Relaxed crystal structures

Li2BaSiO4 (P63cm), relaxed in r2SCAN:
{"group": "P6_3cm", "cell": {"a": 8.101, "c": 10.581}, "sites": [["Ba", "6c", 0.5735, 0, 0.207], ["Li", "6c", 0.2262, 0, 0.0584], ["Li", "6c", 0.2671, 0, 0.4199], ["Si", "2a", 0, 0, 0.2911], ["Si", "4b", "1/3", "2/3", 0.4605], ["O", "2a", 0, 0, 0.4494], ["O", "4b", "1/3", "2/3", 0.3064], ["O", "6c", 0.1926, 0, 0.2442], ["O", "12d", 0.4462, 0.2241, 0.0112]]}

Li2BaSiO4 (P63cm), relaxed in HSE06:
{"group": "P6_3cm", "cell": {"a": 8.101, "c": 10.609}, "sites": [["Ba", "6c", 0.5752, 0, 0.207], ["Li", "6c", 0.2279, 0, 0.0587], ["Li", "6c", 0.2668, 0, 0.4203], ["Si", "2a", 0, 0, 0.2912], ["Si", "4b", "1/3", "2/3", 0.4611], ["O", "2a", 0, 0, 0.4486], ["O", "4b", "1/3", "2/3", 0.3076], ["O", "6c", 0.1923, 0, 0.2445], ["O", "12d", 0.4465, 0.2255, 0.012]]}

Ra3SrSi2O8 (P-3m1), relaxed in r2SCAN:
{"group": "P-3m1", "cell": {"a": 5.954, "c": 7.665}, "sites": [["Sr", "1a", 0, 0, 0], ["Ra", "1b", 0, 0, 0.5], ["Ra", "2d", "1/3", "2/3", 0.8209], ["Si", "2d", "1/3", "2/3", 0.2802], ["O", "2d", "1/3", "2/3", 0.4901], ["O", "6i", 0.1847, 0.8153, 0.1998]]}

Ra3SrSi2O8 (C2/c), relaxed in r2SCAN:
{"group": "C2/c", "cell": {"a": 10.331, "b": 5.955, "c": 15.364, "beta": 89.52}, "sites": [["Sr", "4a", 0, 0, 0], ["Ra", "4e", 0, -0.0535, 0.25], ["Ra", "8f", 0.1716, 0.4808, 0.403], ["Si", "8f", 0.1622, 0.4867, 0.136], ["O", "8f", 0.1694, 0.5641, 0.2367], ["O", "8f", 0.0851, 0.6867, 0.0824], ["O", "8f", 0.0855, 0.249, 0.1184], ["O", "8f", 0.3086, 0.4661, 0.0931]]}

RaBaSiO4 (Pnma), relaxed in r2SCAN:
{"group": "Pnma", "cell": {"a": 7.662, "b": 5.871, "c": 10.267}, "sites": [["Ra", "4c", 0.6621, 0.25, 0.4116], ["Ba", "4c", 0.9942, 0.25, 0.6936], ["Si", "4c", 0.2275, 0.25, 0.4192], ["O", "4c", 0.0149, 0.25, 0.4178], ["O", "4c", 0.3058, 0.25, 0.5689], ["O", "8d", 0.3016, 0.0211, 0.3464]]}

Ra2SiO4 (C2/c), relaxed in r2SCAN:
{"group": "C2/c", "cell": {"a": 10.35, "b": 6.04, "c": 16.364, "beta": 89.81}, "sites": [["Ra", "4a", 0, 0, 0], ["Ra", "4e", 0, -0.062, 0.25], ["Ra", "8f", 0.1669, 0.4574, 0.3807], ["Si", "8f", 0.1714, 0.469, 0.1367], ["O", "8f", 0.1714, 0.5894, 0.2261], ["O", "8f", 0.1127, 0.6483, 0.0706], ["O", "8f", 0.0843, 0.2408, 0.1344], ["O", "8f", 0.3212, 0.4089, 0.1119]]}

Ra2SiO4 (P213), relaxed in r2SCAN:
{"group": "P2_13", "cell": {"a": 8.326}, "sites": [["Ra", "4a", 0.2804, 0.2804, 0.2804], ["Ra", "4a", 0.736, 0.736, 0.736], ["Si", "4a", 0.9847, 0.9847, 0.9847], ["O", "4a", 0.0973, 0.0973, 0.0973], ["O", "12b", 0.0355, 1.0019, 0.7949]]}
